Relaxed surfaces of MoDy5B6O18 (P-3)

Miller indices refer to the conventional cell with roughly a = 4.9 Å, c = 16.4 Å. A slab's termination, or an adsorbate's site, needn't be the most stable one. Unless it was free, the lattice is the bulk crystal's, which may come from another functional.

A (0001) slab with H2O added as an adsorbate (24 B, 20 Dy, 2 H, 4 Mo and 73 O atoms), relaxed in r2SCAN with the first 38 atoms held:
123
Lattice="8.5585 0 0 0 9.8825 0 0 0 31.7075" pbc="T T F"
O 6.085 9.257 6.185
Dy 8.262 0.36 6.759
Dy 4.45 7.652 6.824
B 5.71 0.016 7.349
O 1.781 0.895 7.414
O 0.056 2.435 7.45
O 4.13 5.59 7.544
B 1.427 2.246 7.627
O 2.453 7.994 7.638
O 6.186 6.62 7.676
B 5.496 5.388 7.781
O 0.102 8.41 7.794
O 6.532 0.959 7.869
B 1.193 7.529 7.922
O 2.294 3.171 7.993
O 4.621 9.437 8.024
O 6.081 4.237 8.058
O 0.923 6.311 8.443
Dy 2.663 4.926 9.148
Dy 2.806 0.001 9.218
Dy 7.096 2.713 9.154
Dy 7.465 7.225 9.392
O 0.085 1.324 10.403
O 5.466 1.805 10.514
B 4.265 2.481 10.54
O 4.218 3.853 10.535
O 1.112 9.043 10.475
O 7.31 9.202 10.478
B 8.528 9.842 10.467
O 3.09 1.742 10.575
O 5.521 6.792 10.589
O 1.104 4.174 10.652
O 7.301 4.319 10.723
O 3.134 6.627 10.675
B 4.279 7.392 10.655
O 4.145 8.764 10.732
B 8.531 4.914 10.844
O 0.014 6.269 11.028
Dy 5.692 0.012 11.932
Dy 1.432 2.406 11.974
Dy 5.568 4.973 12.003
Dy 1.543 7.474 12.102
O 1.602 0.565 13.335
O 3.989 0.785 13.306
O 7.23 1.075 13.29
B 7.132 2.458 13.334
O 5.898 3.075 13.294
O 8.294 3.198 13.319
O 2.928 3.587 13.273
B 2.864 0.005 13.433
B 2.831 4.959 13.403
O 1.613 5.588 13.386
O 3.983 5.721 13.443
O 7.117 6.025 13.415
B 7.099 7.4 13.396
O 5.883 8.066 13.357
O 8.271 8.144 13.371
O 2.952 8.52 13.524
Mo 4.26 2.496 14.552
Mo 8.544 4.912 14.572
Mo 8.534 9.876 14.608
Mo 4.319 7.425 14.692
O 5.603 1.415 15.744
B 5.642 0.04 15.786
O 2.652 1.829 15.833
B 1.417 2.464 15.8
O 1.398 3.838 15.75
O 4.58 4.184 15.838
O 6.949 4.263 15.824
B 5.748 4.935 15.821
O 0.336 6.587 15.82
O 6.887 9.319 15.847
O 0.261 1.708 15.889
O 5.699 6.308 15.886
B 1.459 7.384 15.875
O 4.482 9.198 15.857
O 2.708 6.815 15.968
O 1.269 8.758 15.97
Dy 7.287 7.485 17.128
Dy 6.993 2.425 17.201
Dy 2.903 4.846 17.218
Dy 2.788 0.057 17.289
O 0.018 3.623 18.238
O 5.468 8.035 18.267
B 0.028 4.987 18.397
O 4.42 1.111 18.481
O 7.426 5.695 18.469
B 4.286 7.372 18.504
B 4.285 2.482 18.624
O 1.24 5.606 18.584
O 4.252 6.011 18.617
O 3.031 3.064 18.653
O 5.423 3.259 18.674
O 3.179 8.172 18.733
B 8.549 0.042 18.789
O 1.184 0.738 18.817
O 7.356 0.756 18.765
O 8.518 8.549 18.788
Dy 5.643 9.564 19.82
Dy 1.097 2.736 19.928
Dy 5.913 5.12 20.031
Dy 1.56 7.282 20.125
O 6.233 7.214 20.81
O 7.531 3.693 20.881
O 2.587 5.771 21.213
O 4.176 0.569 21.28
B 3.159 4.6 21.448
B 7.209 7.94 21.394
O 2.204 9.045 21.396
O 0.003 1.723 21.612
O 2.474 3.382 21.566
O 4.536 4.402 21.646
O 6.963 9.307 21.606
B 7.481 2.618 21.716
O 8.498 7.567 21.719
B 3.025 0.114 21.912
Dy 4.247 2.363 22.496
Dy 0.39 9.697 22.528
O 6.467 2.33 22.618
O 2.629 0.786 23.05
H 7.125 1.443 23.617
O 7.691 0.82 24.251
H 8.069 1.403 24.916

A (0001) slab with H2O added as an adsorbate (24 B, 20 Dy, 2 H, 4 Mo and 73 O atoms), relaxed in r2SCAN with the first 38 atoms held:
123
Lattice="8.5585 0 0 0 9.8825 0 0 0 31.7075" pbc="T T F"
O 6.085 9.257 6.185
Dy 8.262 0.36 6.759
Dy 4.45 7.652 6.824
B 5.71 0.016 7.349
O 1.781 0.895 7.414
O 0.056 2.435 7.45
O 4.13 5.59 7.544
B 1.427 2.246 7.627
O 2.453 7.994 7.638
O 6.186 6.62 7.676
B 5.496 5.388 7.781
O 0.102 8.41 7.794
O 6.532 0.959 7.869
B 1.193 7.529 7.922
O 2.294 3.171 7.993
O 4.621 9.437 8.024
O 6.081 4.237 8.058
O 0.923 6.311 8.443
Dy 2.663 4.926 9.148
Dy 2.806 0.001 9.218
Dy 7.096 2.713 9.154
Dy 7.465 7.225 9.392
O 0.085 1.324 10.403
O 5.466 1.805 10.514
B 4.265 2.481 10.54
O 4.218 3.853 10.535
O 1.112 9.043 10.475
O 7.31 9.202 10.478
B 8.528 9.842 10.467
O 3.09 1.742 10.575
O 5.521 6.792 10.589
O 1.104 4.174 10.652
O 7.301 4.319 10.723
O 3.134 6.627 10.675
B 4.279 7.392 10.655
O 4.145 8.764 10.732
B 8.531 4.914 10.844
O 0.014 6.269 11.028
Dy 5.697 0.008 11.934
Dy 1.434 2.412 11.974
Dy 5.563 4.97 12.004
Dy 1.545 7.473 12.1
O 1.611 0.562 13.321
O 4.002 0.767 13.326
O 7.232 1.084 13.279
B 7.139 2.467 13.325
O 5.904 3.08 13.293
O 8.3 3.208 13.314
O 2.953 3.589 13.262
O 8.261 8.149 13.341
B 2.833 4.961 13.391
O 1.608 5.576 13.37
O 3.972 5.743 13.427
O 7.097 6.029 13.431
B 7.091 7.406 13.406
O 5.876 8.077 13.388
B 2.87 9.88 13.436
O 2.952 8.513 13.534
Mo 4.274 2.489 14.555
Mo 8.541 4.929 14.57
Mo 8.536 9.871 14.587
Mo 4.309 7.421 14.705
O 1.436 3.84 15.712
B 5.659 0.021 15.835
O 5.586 1.395 15.787
O 0.3 1.715 15.818
B 1.463 2.467 15.772
O 4.58 4.207 15.773
O 6.95 4.275 15.827
B 5.75 4.946 15.828
O 0.24 6.66 15.767
B 1.393 7.404 15.841
O 2.687 1.82 15.854
O 2.641 6.821 15.913
O 1.256 8.784 15.949
O 6.914 9.323 15.879
O 5.673 6.319 15.964
O 4.522 9.144 15.953
Dy 7.103 2.386 17.141
Dy 2.936 4.895 17.155
Dy 7.233 7.507 17.238
Dy 2.761 9.877 17.301
O 0.073 3.645 18.183
O 1.146 5.754 18.242
B 8.55 5.006 18.279
O 5.428 3.138 18.5
O 7.363 5.646 18.492
B 4.23 2.47 18.591
O 3.041 3.163 18.626
O 5.541 8.039 18.65
O 7.32 0.677 18.726
O 1.142 0.791 18.711
O 4.22 1.091 18.66
O 4.237 6.013 18.701
B 4.328 7.381 18.674
B 8.551 0.028 18.762
O 3.177 8.148 18.751
O 0.055 8.535 18.819
Dy 1.158 2.751 19.908
Dy 5.854 4.87 19.995
Dy 1.554 7.058 19.986
Dy 5.578 9.822 20.034
O 7.646 3.519 20.731
O 2.129 5.062 20.797
B 7.398 2.273 21.187
O 6.239 6.529 21.256
O 8.49 1.412 21.369
O 6.134 1.793 21.393
B 2.981 4.195 21.364
O 2.101 8.806 21.364
B 7.12 7.477 21.476
O 4.337 4.326 21.601
O 8.508 7.318 21.565
O 2.502 2.902 21.685
O 6.757 8.827 21.675
O 4.049 0.257 21.752
B 2.898 9.583 22.129
Dy 0.217 9.382 22.297
Dy 4.384 2.29 22.578
O 2.284 0.01 23.386
H 2.828 0.603 23.99
O 3.922 1.708 24.574
H 3.925 1.799 25.524

A (0001) slab with H2O added as an adsorbate (24 B, 20 Dy, 2 H, 4 Mo and 73 O atoms), relaxed in r2SCAN with the first 38 atoms held:
123
Lattice="8.5585 0 0 0 9.8825 0 0 0 31.7075" pbc="T T F"
O 6.085 9.257 6.185
Dy 8.262 0.36 6.759
Dy 4.45 7.652 6.824
B 5.71 0.016 7.349
O 1.781 0.895 7.414
O 0.056 2.435 7.45
O 4.13 5.59 7.544
B 1.427 2.246 7.627
O 2.453 7.994 7.638
O 6.186 6.62 7.676
B 5.496 5.388 7.781
O 0.102 8.41 7.794
O 6.532 0.959 7.869
B 1.193 7.529 7.922
O 2.294 3.171 7.993
O 4.621 9.437 8.024
O 6.081 4.237 8.058
O 0.923 6.311 8.443
Dy 2.663 4.926 9.148
Dy 2.806 0.001 9.218
Dy 7.096 2.713 9.154
Dy 7.465 7.225 9.392
O 0.085 1.324 10.403
O 5.466 1.805 10.514
B 4.265 2.481 10.54
O 4.218 3.853 10.535
O 1.112 9.043 10.475
O 7.31 9.202 10.478
B 8.528 9.842 10.467
O 3.09 1.742 10.575
O 5.521 6.792 10.589
O 1.104 4.174 10.652
O 7.301 4.319 10.723
O 3.134 6.627 10.675
B 4.279 7.392 10.655
O 4.145 8.764 10.732
B 8.531 4.914 10.844
O 0.014 6.269 11.028
Dy 5.692 0.012 11.931
Dy 1.432 2.406 11.975
Dy 5.568 4.973 12.003
Dy 1.544 7.474 12.102
O 1.604 0.566 13.334
O 3.99 0.788 13.307
O 7.229 1.077 13.287
B 7.131 2.46 13.334
O 5.898 3.078 13.296
O 8.294 3.199 13.32
O 2.925 3.586 13.278
B 2.866 0.006 13.432
B 2.831 4.959 13.405
O 1.614 5.589 13.389
O 3.983 5.719 13.445
O 7.12 6.023 13.414
B 7.101 7.399 13.394
O 5.884 8.063 13.351
O 8.273 8.144 13.37
O 2.955 8.521 13.521
Mo 4.26 2.498 14.555
Mo 8.544 4.911 14.574
Mo 8.533 9.877 14.605
Mo 4.323 7.426 14.689
O 5.608 1.415 15.74
B 5.643 0.039 15.779
O 2.651 1.831 15.835
B 1.415 2.464 15.804
O 1.393 3.838 15.761
O 4.581 4.183 15.847
O 6.951 4.262 15.828
B 5.749 4.935 15.825
O 0.343 6.583 15.823
O 4.479 9.203 15.849
O 6.884 9.312 15.834
O 0.26 1.706 15.892
O 5.702 6.307 15.881
B 1.461 7.387 15.872
O 2.713 6.825 15.972
O 1.269 8.76 15.96
Dy 7.297 7.488 17.127
Dy 6.99 2.423 17.207
Dy 2.897 4.861 17.214
Dy 2.786 0.052 17.285
O 5.47 8.037 18.238
O 0.002 3.622 18.265
B 0.025 4.989 18.42
O 4.414 1.125 18.468
O 7.425 5.701 18.482
B 4.29 7.38 18.494
B 4.292 2.495 18.625
O 1.241 5.596 18.608
O 4.252 6.019 18.608
O 7.357 0.735 18.738
O 3.039 3.081 18.659
O 5.431 3.266 18.686
O 3.193 8.187 18.744
B 8.556 0.036 18.781
O 1.188 0.745 18.823
O 8.553 8.544 18.766
Dy 5.622 9.562 19.803
Dy 1.131 2.738 19.913
Dy 5.896 5.153 20.035
Dy 1.569 7.295 20.154
O 6.21 7.255 20.789
O 7.488 3.717 20.929
O 2.634 5.772 21.198
O 4.19 0.587 21.299
B 7.216 7.97 21.351
O 2.248 9.008 21.449
B 3.187 4.6 21.457
O 7.007 9.348 21.51
O 0.038 1.762 21.62
O 2.484 3.389 21.58
B 7.549 2.647 21.737
O 4.56 4.379 21.67
O 8.481 7.558 21.7
B 3.037 0.108 21.931
Dy 4.193 2.358 22.532
Dy 0.37 9.709 22.592
O 6.546 2.337 22.715
O 2.627 0.814 23.046
H 6.945 1.642 23.351
O 7.772 0.575 24.25
H 7.874 0.871 25.154

A (0001) slab (24 B, 20 Dy, 4 Mo and 72 O atoms), relaxed in r2SCAN with the first 38 atoms held:
120
Lattice="8.5585 0 0 0 9.8825 0 0 0 31.7075" pbc="T T F"
O 6.085 9.257 6.185
Dy 8.262 0.36 6.759
Dy 4.45 7.652 6.824
B 5.71 0.016 7.349
O 1.781 0.895 7.414
O 0.056 2.435 7.45
O 4.13 5.59 7.544
B 1.427 2.246 7.627
O 2.453 7.994 7.638
O 6.186 6.62 7.676
B 5.496 5.388 7.781
O 0.102 8.41 7.794
O 6.532 0.959 7.869
B 1.193 7.529 7.922
O 2.294 3.171 7.993
O 4.621 9.437 8.024
O 6.081 4.237 8.058
O 0.923 6.311 8.443
Dy 2.663 4.926 9.148
Dy 2.806 0.001 9.218
Dy 7.096 2.713 9.154
Dy 7.465 7.225 9.392
O 0.085 1.324 10.403
O 5.466 1.805 10.514
B 4.265 2.481 10.54
O 4.218 3.853 10.535
O 1.112 9.043 10.475
O 7.31 9.202 10.478
B 8.528 9.842 10.467
O 3.09 1.742 10.575
O 5.521 6.792 10.589
O 1.104 4.174 10.652
O 7.301 4.319 10.723
O 3.134 6.627 10.675
B 4.279 7.392 10.655
O 4.145 8.764 10.732
B 8.531 4.914 10.844
O 0.014 6.269 11.028
Dy 5.704 0.012 11.933
Dy 1.42 2.406 11.974
Dy 5.571 4.971 12.003
Dy 1.539 7.473 12.1
O 1.61 0.552 13.308
O 3.997 0.762 13.299
O 7.259 1.092 13.269
B 7.149 2.474 13.327
O 5.906 3.076 13.285
O 8.302 3.23 13.331
O 2.923 3.583 13.262
B 2.822 4.954 13.395
O 1.607 5.589 13.388
O 3.973 5.719 13.426
O 7.108 6.028 13.45
B 7.1 7.405 13.421
O 5.885 8.075 13.389
O 8.273 8.144 13.374
B 2.868 9.874 13.416
O 2.955 8.508 13.516
Mo 4.256 2.476 14.526
Mo 8.557 -0.001 14.606
Mo 8.557 4.94 14.605
Mo 4.298 7.405 14.682
O 5.598 1.374 15.693
B 5.685 0.008 15.793
O 0.282 1.737 15.838
O 2.671 1.806 15.822
B 1.455 2.476 15.79
O 1.448 3.852 15.76
O 4.582 4.164 15.78
O 6.948 4.292 15.823
B 5.733 4.927 15.813
O 5.633 6.298 15.946
O 0.253 6.65 15.879
O 2.649 6.803 15.925
B 1.407 7.406 15.884
O 1.296 8.788 15.945
O 4.556 9.12 15.908
O 6.944 9.33 15.904
Dy 7.014 2.406 17.11
Dy 2.987 4.908 17.206
Dy 7.135 7.475 17.234
Dy 2.853 9.87 17.279
O 8.54 3.612 18.181
B 0.025 4.967 18.365
O 4.417 1.118 18.477
O 5.418 3.261 18.529
O 1.256 5.559 18.486
B 4.277 2.489 18.553
O 3.033 3.084 18.621
O 7.453 5.709 18.56
O 5.46 8.141 18.622
B 0.024 0.041 18.748
O 1.245 0.676 18.734
O 7.443 0.844 18.741
O 4.337 6.028 18.674
B 4.287 7.4 18.666
O 3.085 8.074 18.697
O 8.459 8.559 18.816
Dy 1.09 2.656 19.816
Dy 5.75 9.872 19.993
Dy 5.893 4.958 20.06
Dy 1.452 7.165 20.056
O 7.632 3.573 20.769
O 3.932 0.439 21.18
O 2.475 5.647 21.155
O 6.249 6.727 21.205
B 7.361 2.354 21.285
O 2.018 8.92 21.339
O 8.453 1.474 21.418
B 3.059 4.495 21.429
O 2.37 3.263 21.532
O 6.1 1.888 21.563
B 7.122 7.641 21.584
O 4.426 4.293 21.664
O 8.492 7.446 21.761
O 6.773 8.992 21.807
B 2.843 9.861 21.856
Dy 4.103 2.226 22.378
Dy 0.291 9.524 22.451
O 2.47 0.622 23.021

A (0001) slab with NH3 added as an adsorbate (24 B, 20 Dy, 3 H, 4 Mo, 1 N and 72 O atoms), relaxed in r2SCAN with the first 38 atoms held:
124
Lattice="8.5585 0 0 0 9.8825 0 0 0 31.7075" pbc="T T F"
O 6.085 9.257 6.185
Dy 8.262 0.36 6.759
Dy 4.45 7.652 6.824
B 5.71 0.016 7.349
O 1.781 0.895 7.414
O 0.056 2.435 7.45
O 4.13 5.59 7.544
B 1.427 2.246 7.627
O 2.453 7.994 7.638
O 6.186 6.62 7.676
B 5.496 5.388 7.781
O 0.102 8.41 7.794
O 6.532 0.959 7.869
B 1.193 7.529 7.922
O 2.294 3.171 7.993
O 4.621 9.437 8.024
O 6.081 4.237 8.058
O 0.923 6.311 8.443
Dy 2.663 4.926 9.148
Dy 2.806 0.001 9.218
Dy 7.096 2.713 9.154
Dy 7.465 7.225 9.392
O 0.085 1.324 10.403
O 5.466 1.805 10.514
B 4.265 2.481 10.54
O 4.218 3.853 10.535
O 1.112 9.043 10.475
O 7.31 9.202 10.478
B 8.528 9.842 10.467
O 3.09 1.742 10.575
O 5.521 6.792 10.589
O 1.104 4.174 10.652
O 7.301 4.319 10.723
O 3.134 6.627 10.675
B 4.279 7.392 10.655
O 4.145 8.764 10.732
B 8.531 4.914 10.844
O 0.014 6.269 11.028
Dy 5.704 0.011 11.934
Dy 1.421 2.407 11.974
Dy 5.571 4.97 12.003
Dy 1.54 7.473 12.1
O 1.612 0.556 13.311
O 4 0.761 13.306
O 7.255 1.091 13.274
B 7.147 2.474 13.328
O 5.905 3.076 13.288
O 8.301 3.228 13.329
O 2.928 3.584 13.262
B 2.824 4.955 13.393
O 1.607 5.586 13.383
O 3.972 5.723 13.423
O 7.106 6.029 13.447
B 7.098 7.405 13.419
O 5.883 8.076 13.389
O 8.272 8.145 13.369
B 2.869 9.875 13.42
O 2.953 8.509 13.519
Mo 4.257 2.477 14.531
Mo 8.556 4.941 14.6
Mo 8.557 9.88 14.604
Mo 4.297 7.405 14.685
O 5.585 1.374 15.719
B 5.68 0.007 15.803
O 0.285 1.734 15.833
O 2.675 1.81 15.834
B 1.457 2.475 15.789
O 1.445 3.851 15.756
O 4.583 4.172 15.772
O 6.948 4.295 15.821
B 5.735 4.933 15.812
O 5.636 6.303 15.949
O 0.248 6.653 15.866
O 2.645 6.802 15.92
B 1.404 7.405 15.881
O 1.292 8.788 15.95
O 4.555 9.115 15.923
O 6.941 9.332 15.897
Dy 7.027 2.41 17.107
Dy 2.983 4.903 17.199
Dy 7.141 7.484 17.234
Dy 2.846 9.867 17.29
O 8.541 3.619 18.191
B 0.021 4.977 18.354
O 1.244 5.585 18.444
O 5.412 3.233 18.516
O 4.36 1.107 18.558
B 4.259 2.483 18.58
O 3.026 3.104 18.64
O 7.444 5.711 18.556
O 5.473 8.115 18.65
B 0.016 0.04 18.742
O 1.233 0.685 18.73
O 7.428 0.83 18.72
O 4.325 6.018 18.674
B 4.29 7.39 18.671
O 3.094 8.073 18.693
O 8.467 8.557 18.819
Dy 1.087 2.657 19.827
Dy 5.884 4.943 20.04
Dy 1.454 7.153 20.045
Dy 5.748 9.861 20.019
O 7.628 3.571 20.78
O 2.431 5.592 21.124
O 4.018 0.299 21.339
B 7.345 2.337 21.257
O 6.27 6.629 21.3
O 2.019 8.903 21.321
O 8.431 1.451 21.389
B 3.034 4.45 21.408
O 6.084 1.874 21.514
O 2.349 3.223 21.566
O 4.403 4.267 21.611
B 7.135 7.579 21.611
O 8.511 7.406 21.768
O 6.776 8.932 21.797
B 2.856 9.796 21.913
Dy 4.104 2.203 22.423
Dy 0.292 9.503 22.422
O 2.42 0.574 23.049
H 6.277 3.482 23.793
H 4.993 4.418 24.008
N 5.35 3.486 24.212
H 5.468 3.403 25.214

A (0001) slab with NH3 added as an adsorbate (24 B, 20 Dy, 3 H, 4 Mo, 1 N and 72 O atoms), relaxed in r2SCAN with the first 38 atoms held:
124
Lattice="8.5585 0 0 0 9.8825 0 0 0 31.7075" pbc="T T F"
O 6.085 9.257 6.185
Dy 8.262 0.36 6.759
Dy 4.45 7.652 6.824
B 5.71 0.016 7.349
O 1.781 0.895 7.414
O 0.056 2.435 7.45
O 4.13 5.59 7.544
B 1.427 2.246 7.627
O 2.453 7.994 7.638
O 6.186 6.62 7.676
B 5.496 5.388 7.781
O 0.102 8.41 7.794
O 6.532 0.959 7.869
B 1.193 7.529 7.922
O 2.294 3.171 7.993
O 4.621 9.437 8.024
O 6.081 4.237 8.058
O 0.923 6.311 8.443
Dy 2.663 4.926 9.148
Dy 2.806 0.001 9.218
Dy 7.096 2.713 9.154
Dy 7.465 7.225 9.392
O 0.085 1.324 10.403
O 5.466 1.805 10.514
B 4.265 2.481 10.54
O 4.218 3.853 10.535
O 1.112 9.043 10.475
O 7.31 9.202 10.478
B 8.528 9.842 10.467
O 3.09 1.742 10.575
O 5.521 6.792 10.589
O 1.104 4.174 10.652
O 7.301 4.319 10.723
O 3.134 6.627 10.675
B 4.279 7.392 10.655
O 4.145 8.764 10.732
B 8.531 4.914 10.844
O 0.014 6.269 11.028
Dy 5.693 0.012 11.932
Dy 1.432 2.406 11.974
Dy 5.568 4.972 12.002
Dy 1.542 7.474 12.101
O 1.601 0.566 13.336
O 3.988 0.784 13.304
O 7.231 1.074 13.293
B 7.135 2.457 13.335
O 5.901 3.075 13.292
O 8.296 3.197 13.321
O 2.93 3.587 13.27
B 2.863 0.005 13.433
B 2.832 4.96 13.4
O 1.613 5.587 13.382
O 3.982 5.722 13.442
O 7.116 6.027 13.415
B 7.099 7.403 13.397
O 5.883 8.069 13.361
O 8.271 8.147 13.371
O 2.95 8.52 13.525
Mo 4.261 2.496 14.547
Mo 8.546 4.915 14.569
Mo 8.536 9.876 14.614
Mo 4.316 7.425 14.691
O 5.603 1.416 15.742
O 1.399 3.84 15.747
B 5.643 0.041 15.788
O 2.653 1.833 15.828
B 1.418 2.467 15.799
O 4.583 4.182 15.833
O 6.951 4.267 15.822
B 5.749 4.935 15.818
O 0.329 6.594 15.812
O 0.263 1.707 15.897
O 5.695 6.308 15.886
B 1.458 7.383 15.875
O 4.484 9.198 15.858
O 6.889 9.323 15.857
O 2.703 6.806 15.96
O 1.274 8.758 15.978
Dy 7.279 7.479 17.125
Dy 6.99 2.433 17.2
Dy 2.91 4.838 17.216
Dy 2.794 0.066 17.291
O 0.025 3.622 18.232
O 5.466 8.037 18.277
B 0.03 4.987 18.381
O 4.431 1.107 18.486
O 1.236 5.622 18.548
O 7.422 5.687 18.462
B 4.281 7.371 18.5
B 4.28 2.478 18.625
O 4.252 6.01 18.622
O 3.021 3.049 18.651
O 5.413 3.264 18.669
O 3.165 8.163 18.703
B 8.548 0.046 18.803
O 1.197 0.712 18.845
O 7.376 0.794 18.789
O 8.478 8.556 18.802
Dy 5.675 9.567 19.824
Dy 1.068 2.721 19.94
Dy 5.919 5.11 20.031
Dy 1.56 7.274 20.098
O 6.244 7.201 20.82
O 7.547 3.683 20.872
O 2.544 5.761 21.203
O 4.2 0.549 21.272
B 3.133 4.597 21.431
B 7.219 7.926 21.401
O 2.253 8.997 21.399
O 2.459 3.374 21.549
O 4.511 4.419 21.625
O 6.969 9.288 21.634
O 8.553 1.727 21.666
B 7.459 2.618 21.731
O 8.515 7.557 21.707
B 3.062 0.08 21.91
Dy 4.248 2.368 22.464
Dy 0.431 9.679 22.489
O 6.414 2.35 22.579
O 2.656 0.752 23.046
H 7.155 1.213 23.881
N 7.68 0.524 24.46
H 7.001 9.744 24.816
H 8.071 1.019 25.252
